Relaxed structures: Fm-3m NiSi2(111) on I41/amd YSi2(103)

3 cells of NiSi2(111) on 1 of YSi2(103), with [10-1] along [010]; the film is strained by +4.0% and −4.8% in the plane and +0.6% along its normal. The learned potential PET-MAD placed the film on the substrate, for up to three pairs of terminations. DFT then relaxed up to 6 Å on each side of the interface, with the rest of the substrate held and the rest of the film rigid, and the same atoms of each slab alone.

The strained slab of Fm-3m NiSi2(111) alone (12 Ni and 24 Si atoms), relaxed in r2SCAN+rVV10:
36
Lattice="3.9527 0 0 -1.9764 9.4018 0 0 0 24" pbc="T T F"
Si 1.971 0.898 6.617
Si -0.005 4.032 6.617
Si 1.971 7.166 6.617
Ni -0.001 1.899 7.356
Ni 1.975 5.033 7.356
Ni -0.001 8.167 7.356
Si 1.975 2.886 8.079
Si -0.001 6.02 8.079
Si 1.975 9.154 8.079
Si -0.001 1.877 9.635
Si 1.975 5.011 9.635
Si -0.001 8.145 9.635
Ni 1.975 2.87 10.438
Ni -0.001 6.004 10.438
Ni 1.975 9.137 10.438
Si 1.975 0.723 11.223
Si -0.001 3.857 11.223
Si 1.975 6.991 11.223
Si 1.979 2.824 12.768
Si 0.002 5.958 12.768
Si 1.979 9.092 12.768
Ni 1.979 0.682 13.539
Ni 0.002 3.816 13.539
Ni 1.979 6.95 13.539
Si 0.003 1.685 14.349
Si 1.98 4.819 14.349
Si 0.003 7.953 14.349
Si 1.975 0.714 15.895
Si -0.002 3.848 15.895
Si 1.975 6.982 15.895
Ni -0.001 1.708 16.636
Ni 1.975 4.841 16.636
Ni -0.001 7.975 16.636
Si 1.976 2.711 17.405
Si 0 5.845 17.405
Si 1.976 8.979 17.405
